Relaxed point defects in YLa4Au2Bi (I4/mcm)

Each is one defect in a periodic cell, named by the atoms that it adds and removes. Nearby atoms may have rearranged, and its site needn't be the most stable one. Unless it was free, the lattice is the bulk crystal's, which may come from another functional.

One Bi vacancy (Au16Bi7La32Y8, net moment 7.5 μB), relaxed in r2SCAN+rVV10:
63
Lattice="-8.5073 -8.5073 0 0 -17.0146 0 -17.0146 -17.0146 13.3128" pbc="T T T"
Au -7.323 -22.479 0.029
Au -5.445 -18.21 0.016
Y -8.507 -17.015 0.005
Au -3.043 -15.831 0.029
Au -7.312 -13.952 0.016
Y -4.254 -12.761 0.026
Au -1.195 -11.569 0.016
Au -5.464 -9.691 0.029
Au -3.062 -7.312 0.016
Y -4.254 -4.254 0.026
Au -1.184 -3.043 0.029
La -9.853 -22.607 1.874
La -7.165 -19.929 1.878
La -2.915 -18.36 1.874
La -5.593 -15.672 1.878
La -9.85 -14.1 1.878
La -7.162 -11.422 1.874
La -2.914 -9.85 1.878
La -5.592 -7.162 1.874
Bi -8.507 -17.015 3.328
Bi -4.254 -12.761 3.328
Bi -4.254 -4.254 3.328
La -14.1 -26.864 4.778
La -11.422 -24.176 4.782
La -7.162 -22.607 4.782
La -9.85 -19.929 4.778
La -14.1 -18.36 4.782
La -11.422 -15.672 4.778
La -7.165 -14.1 4.778
La -9.853 -11.422 4.782
Au -15.819 -28.584 6.641
Au -11.55 -26.706 6.627
Au -13.952 -24.326 6.641
Au -9.691 -22.479 6.627
Y -12.761 -21.268 6.631
Au -15.831 -20.058 6.627
Au -11.569 -18.21 6.641
Au -13.971 -15.831 6.627
Au -9.703 -13.952 6.641
Y -12.761 -12.761 6.631
Y -17.015 -17.015 6.712
Y -8.507 -17.015 6.651
La -15.671 -31.113 8.511
La -18.36 -28.436 8.518
La -14.1 -26.867 8.518
La -11.423 -24.178 8.511
La -15.669 -22.608 8.518
La -18.358 -19.931 8.511
La -14.099 -18.358 8.511
La -11.422 -15.669 8.518
Bi -17.015 -25.522 9.985
Bi -12.761 -21.268 9.985
Bi -17.015 -17.015 9.985
Bi -12.761 -12.761 9.985
La -19.931 -35.373 11.458
La -22.608 -32.684 11.451
La -18.358 -31.113 11.458
La -15.669 -28.436 11.451
La -19.929 -26.867 11.451
La -22.606 -24.178 11.458
La -18.36 -22.608 11.451
La -15.671 -19.931 11.458
Y -17.015 -17.015 13.257
